Relaxed structures: I-42d AgInTe2(001) on Pm-3m BaSnO3(100)

2 cells of AgInTe2(001) on 5 of BaSnO3(100), with [110] along [012]; the film is strained by +0.4% and +0.4% in the plane and −0.4% along its normal. The learned potential PET-MAD placed the film on the substrate, for up to three pairs of terminations. DFT then relaxed up to 6 Å on each side of the interface, with the rest of the substrate held and the rest of the film rigid, and the same atoms of each slab alone.

The interface (14 Ag, 25 Ba, 14 In, 75 O, 25 Sn and 28 Te atoms), relaxed in r2SCAN+rVV10:
181
Lattice="4.1233 8.2465 0 -8.2465 4.1233 0 0 0 56" pbc="T T F"
O -2.065 2.06 6.988
O -6.188 6.183 6.988
O -2.065 6.183 6.988
O 2.059 6.183 6.988
O -2.065 10.307 6.988
Ba -8.245 4.122 7.112
Ba -4.122 4.122 7.112
Ba 0.001 4.122 7.112
Ba -4.122 8.245 7.112
Ba 0.001 8.245 7.112
Sn -2.063 2.059 9.027
O 0 2.06 9.049
O -6.184 4.122 9.049
O -2.061 4.122 9.049
Sn -6.186 6.183 9.027
O -4.123 6.183 9.049
Sn -2.063 6.183 9.027
O 0 6.183 9.049
Sn 2.061 6.183 9.027
O -6.184 8.245 9.049
O -2.061 8.245 9.049
O 2.062 8.245 9.049
O -4.123 10.307 9.049
Sn -2.063 10.306 9.027
O 0 10.307 9.049
O -2.063 2.062 11.098
Ba -4.126 4.12 11.127
Ba -0.003 4.12 11.127
O -6.186 6.185 11.098
O -2.063 6.185 11.098
O 2.061 6.185 11.098
Ba -4.126 8.244 11.127
Ba -0.002 8.244 11.127
Ba 4.121 8.244 11.127
O -2.063 10.309 11.098
O -4.123 2.062 13.161
Sn -2.062 2.062 13.161
O 0 2.062 13.161
O -6.185 4.123 13.161
O -2.062 4.123 13.161
O 2.062 4.123 13.161
Sn -6.185 6.185 13.161
O -4.123 6.185 13.161
Sn -2.062 6.185 13.161
O 0 6.185 13.161
Sn 2.062 6.185 13.161
O -2.062 8.247 13.161
O 2.062 8.246 13.161
O -4.123 10.308 13.161
Sn -2.062 10.308 13.161
Ba 0 0 15.223
O -2.062 2.062 15.223
Ba -4.123 4.123 15.223
Ba 0 4.123 15.223
O -6.185 6.185 15.223
O -2.062 6.185 15.223
O 2.062 6.185 15.223
Ba -4.123 8.246 15.223
Ba 0 8.246 15.223
O -2.062 10.308 15.223
O -4.123 2.062 17.284
Sn -2.062 2.062 17.284
O 0 2.062 17.284
O -6.185 4.123 17.284
O -2.062 4.123 17.284
O 2.062 4.123 17.284
Sn -6.185 6.185 17.284
O -4.123 6.185 17.284
Sn -2.062 6.185 17.284
O 0 6.185 17.284
Sn 2.062 6.185 17.284
O -2.062 8.247 17.284
O 2.062 8.246 17.284
O -4.123 10.308 17.284
Sn -2.062 10.308 17.284
Ba 0 0 19.346
O -2.062 2.062 19.346
Ba -4.123 4.123 19.346
Ba 0 4.123 19.346
O -6.185 6.185 19.346
O -2.062 6.185 19.346
O 2.062 6.185 19.346
Ba -4.123 8.246 19.346
Ba 0 8.246 19.346
O -2.062 10.308 19.346
O -4.108 6.189 21.317
O -4.114 2.068 21.38
Sn -2.042 2.075 21.405
O -6.171 4.125 21.383
O -2.043 4.134 21.36
O 2.049 4.122 21.393
Sn -6.16 6.19 21.4
Sn -2.064 6.198 21.392
O -0.005 6.226 21.413
Sn 2.062 6.187 21.418
O -2.064 8.262 21.437
O 2.09 8.258 21.433
O -4.111 10.295 21.411
Sn -2.049 10.314 21.411
O 0.025 2.062 21.451
Ba -4.099 4.104 23.375
Ba -4.121 12.327 23.443
O -2.149 2.213 23.458
Ba 0.031 4.177 23.456
O -5.91 6.147 23.457
O -2.17 6.12 23.455
O 2.069 6.108 23.468
Ba -4.121 8.314 23.48
Ba 0.015 8.266 23.477
O -1.991 10.412 23.515
O 0.1 2.073 25.066
O 2.014 8.257 25.166
O -0.014 6.159 25.393
O -2.05 8.238 25.38
O -4.102 10.396 25.395
Sn -1.947 2.002 25.478
Sn -2.003 6.24 25.47
Sn -6.178 6.267 25.462
O -6.112 8.249 25.479
O -4.106 2.264 25.647
Sn 2.064 6.215 25.589
Sn -2.111 10.285 25.586
O -2.205 4.197 25.712
O -5.989 4.242 25.854
O -4.065 6.086 25.926
In -4.065 4.113 26.892
Te -0.998 1.815 28.031
In 2.239 7.289 28.263
Te -1.725 9.851 28.46
Ag -3.422 2.633 29.098
Ag 0.818 3.884 29.236
Te -1.521 5.176 29.584
Te -5.194 6.561 29.573
Te -3.696 10.916 30.075
Te 1.304 8.606 30.656
In -6.488 4.964 31.447
Ag -4.714 8.592 31.452
Ag -2.124 3.338 31.594
In -0.495 6.747 31.582
Te -0.43 1.659 33.098
Te -4.507 3.719 33.1
Te 1.678 5.781 33.1
Te -2.492 7.844 33.098
In 0.621 3.721 34.68
Ag -3.501 5.785 34.677
Ag 2.683 7.846 34.677
In -1.441 9.906 34.68
Te -1.44 4.774 36.261
Te -5.562 6.793 36.259
Te 0.623 8.854 36.259
Te -3.502 10.959 36.261
In -2.467 2.69 37.839
Ag -6.591 4.755 37.836
Ag -0.406 6.816 37.836
In -4.529 8.875 37.839
Te -0.384 1.657 39.417
Te -4.553 3.72 39.415
Te 1.631 5.782 39.415
Te -2.446 7.842 39.417
Ag 0.622 3.723 40.994
In -3.503 5.782 40.997
In 2.682 7.844 40.997
Ag -1.44 9.908 40.994
Te -1.439 4.731 42.577
Te -5.564 6.835 42.579
Te 0.621 8.897 42.579
Te -3.5 10.916 42.577
In -6.637 4.751 44.132
In -0.453 6.812 44.132
Ag -2.253 2.611 44.17
Ag -4.315 8.796 44.17
Te -4.443 3.774 45.605
Te 1.742 5.836 45.605
Te -0.379 1.532 45.909
Te -2.441 7.717 45.909
In 1.249 3.488 47.058
In -0.813 9.673 47.058
Ag -4.443 5.843 47.336
Ag 1.742 7.905 47.336
Te -5.452 7.43 49.208
Te 0.732 9.492 49.208

The strained slab of I-42d AgInTe2(001) alone (14 Ag, 14 In and 28 Te atoms), relaxed in r2SCAN+rVV10:
56
Lattice="4.1233 8.2465 0 -8.2465 4.1233 0 0 0 35.84" pbc="T T F"
Te -0.745 2.068 6.557
Te -2.802 8.248 6.556
Ag 0.883 3.043 8.415
Ag -1.191 9.239 8.423
In -0.887 0.493 8.672
In -2.941 6.675 8.671
Te -0.993 5.044 9.846
Te -3.059 11.233 9.847
Te -5.296 7.17 10.146
Te 0.883 9.234 10.148
Ag -2.078 3.17 11.573
In -6.289 4.983 11.616
In -0.105 7.043 11.616
Ag -4.139 9.355 11.573
Te -0.124 1.938 13.179
Te -4.202 3.998 13.181
Te 1.983 6.06 13.181
Te -2.186 8.123 13.179
In 0.926 4 14.761
Ag -3.196 6.064 14.759
Ag 2.989 8.126 14.759
In -1.135 10.185 14.761
Te -1.135 5.053 16.343
Te -5.256 7.072 16.341
Te 0.929 9.134 16.341
Te -3.196 11.238 16.343
In -2.161 2.969 17.92
Ag -6.285 5.034 17.918
Ag -0.1 7.096 17.918
In -4.223 9.154 17.92
Te -0.078 1.937 19.498
Te -4.248 4 19.496
Te 1.937 6.062 19.496
Te -2.14 8.122 19.498
Ag 0.928 4.003 21.076
In -3.197 6.062 21.078
In 2.988 8.124 21.078
Ag -1.134 10.187 21.076
Te -1.133 5.011 22.658
Te -5.258 7.115 22.66
Te 0.927 9.177 22.66
Te -3.195 11.196 22.658
In -6.332 5.03 24.214
In -0.147 7.092 24.214
Ag -1.948 2.891 24.252
Ag -4.009 9.076 24.252
Te -4.138 4.054 25.686
Te 2.047 6.116 25.686
Te -0.074 1.812 25.991
Te -2.135 7.997 25.991
In 1.554 3.768 27.139
In -0.507 9.953 27.139
Ag -4.137 6.123 27.417
Ag 2.048 8.184 27.417
Te -5.147 7.71 29.29
Te 1.038 9.771 29.29

The interface (14 Ag, 25 Ba, 14 In, 75 O, 25 Sn and 28 Te atoms), relaxed in r2SCAN+rVV10:
181
Lattice="4.1233 8.2465 0 -8.2465 4.1233 0 0 0 57.6" pbc="T T F"
O -0.001 2.059 6.935
O -6.182 4.122 6.935
O -2.059 4.122 6.935
O -4.124 6.182 6.935
O -0.001 6.182 6.935
O -6.182 8.245 6.935
O -2.059 8.245 6.935
O 2.064 8.245 6.935
O -4.124 10.306 6.935
O -0.001 10.306 6.935
Sn -2.063 2.06 6.954
Sn -6.187 6.184 6.954
Sn -2.063 6.184 6.954
Sn 2.06 6.184 6.954
Sn -2.063 10.307 6.954
Ba -4.125 4.12 8.927
Ba -0.002 4.12 8.927
Ba -4.125 8.243 8.927
Ba -0.002 8.243 8.927
Ba 4.122 8.243 8.927
O -2.062 2.061 8.98
O -6.185 6.184 8.98
O -2.062 6.184 8.98
O 2.062 6.184 8.98
O -2.062 10.307 8.98
O -4.123 2.061 11.036
Sn -2.061 2.06 11.042
O 0.001 2.061 11.036
O -6.183 4.122 11.037
O -2.059 4.122 11.037
Sn -6.184 6.183 11.042
O -4.123 6.184 11.036
Sn -2.061 6.183 11.042
O 0.001 6.184 11.036
Sn 2.062 6.183 11.042
O -6.183 8.245 11.037
O -2.059 8.245 11.037
O 2.064 8.245 11.037
O -4.122 10.308 11.036
Sn -2.061 10.306 11.042
Ba 0 0 13.097
O -2.062 2.062 13.097
Ba -4.123 4.123 13.097
Ba 0 4.123 13.097
O -6.185 6.185 13.097
O -2.062 6.185 13.097
O 2.062 6.185 13.097
Ba -4.123 8.246 13.097
Ba 0 8.246 13.097
O -2.062 10.308 13.097
O -4.123 2.062 15.158
Sn -2.062 2.062 15.158
O 0 2.062 15.158
O -6.185 4.123 15.158
O -2.062 4.123 15.158
O 2.062 4.123 15.158
Sn -6.185 6.185 15.158
O -4.123 6.185 15.158
Sn -2.062 6.185 15.158
O 0 6.185 15.158
Sn 2.062 6.185 15.158
O -2.062 8.247 15.158
O 2.062 8.246 15.158
O -4.123 10.308 15.158
Sn -2.062 10.308 15.158
Ba 0 0 17.22
O -2.062 2.062 17.22
Ba -4.123 4.123 17.22
Ba 0 4.123 17.22
O -6.185 6.185 17.22
O -2.062 6.185 17.22
O 2.062 6.185 17.22
Ba -4.123 8.246 17.22
Ba 0 8.246 17.22
O -2.062 10.308 17.22
O -4.123 2.062 19.282
Sn -2.062 2.062 19.282
O 0 2.062 19.282
O -6.185 4.123 19.282
O -2.062 4.123 19.282
O 2.062 4.123 19.282
Sn -6.185 6.185 19.282
O -4.123 6.185 19.282
Sn -2.062 6.185 19.282
O 0 6.185 19.282
Sn 2.062 6.185 19.282
O -2.062 8.247 19.282
O 2.062 8.246 19.282
O -4.123 10.308 19.282
Sn -2.062 10.308 19.282
Ba -0.003 0.001 21.33
O -2.07 2.091 21.341
Ba -4.124 4.122 21.326
Ba 0.002 4.121 21.328
O -6.168 6.168 21.34
O -2.063 6.179 21.34
O 2.062 6.182 21.341
Ba -4.126 8.247 21.329
Ba 0.003 8.247 21.33
O -2.071 10.304 21.338
O 2.047 8.244 23.347
O -4.133 2.069 23.375
Sn -2.07 2.067 23.413
O -0.002 2.067 23.354
O -6.19 4.114 23.411
Sn -6.178 6.177 23.409
O -4.108 6.171 23.412
Sn -2.062 6.19 23.408
O -0.02 6.177 23.411
Sn 2.059 6.184 23.413
O -6.164 8.245 23.353
O -2.065 8.244 23.41
O -4.109 10.31 23.424
Sn -2.062 10.303 23.406
O -2.066 4.141 23.461
Ba 0.085 4.056 25.346
Ba -0.076 0.051 25.35
O -2.065 1.996 25.432
Ba -4.157 4.098 25.388
O -6.195 6.223 25.432
O 2.046 6.182 25.427
Ba 0.049 8.243 25.404
Ba -4.179 8.254 25.401
O -2.113 6.313 25.496
O -1.953 10.287 25.465
Te -1.856 5.65 27.713
Te -2.566 10.601 27.846
Ag -6.863 4.332 29.821
Ag -0.519 6.569 29.958
In -1.927 4.056 30.053
In -3.872 9.998 30.199
Te -0.287 1.965 31.194
Te -4.476 4.093 31.354
Te 1.8 6.104 31.363
Te -2.267 8.126 31.515
Ag 0.596 4.017 32.9
In 2.691 8.288 32.944
In -3.54 6.137 33.001
Ag -1.409 10.337 32.962
Te -1.402 5.149 34.542
Te -5.554 7.247 34.543
Te 0.631 9.309 34.543
Te -3.463 11.334 34.542
Ag -2.443 3.106 36.121
In -6.567 5.165 36.124
In -0.383 7.227 36.124
Ag -4.505 9.291 36.121
Te -0.4 2.063 37.703
Te -4.489 4.149 37.705
Te 1.696 6.21 37.705
Te -2.462 8.248 37.703
In 0.645 4.138 39.283
Ag -3.475 6.202 39.28
Ag 2.71 8.263 39.28
In -1.416 10.323 39.283
Te -1.431 5.186 40.86
Te -5.525 7.211 40.859
Te 0.66 9.273 40.859
Te -3.492 11.37 40.86
In -2.444 3.104 42.441
Ag -6.567 5.168 42.438
Ag -0.382 7.229 42.438
In -4.506 9.289 42.441
Te -0.365 2.087 44.022
Te -4.524 4.124 44.02
Te 1.661 6.186 44.02
Te -2.427 8.272 44.022
Ag 0.454 4.263 45.614
In -3.45 6.162 45.576
In 2.734 8.224 45.576
Ag -1.608 10.447 45.614
Te -5.548 7.331 47.049
Te 0.637 9.393 47.049
Te -1.534 5.114 47.353
Te -3.595 11.299 47.353
In -7.131 5.528 48.502
In -0.946 7.59 48.502
Ag -1.832 2.388 48.779
Ag -3.893 8.573 48.779
Te 0.044 2.533 50.652
Te -2.018 8.718 50.652
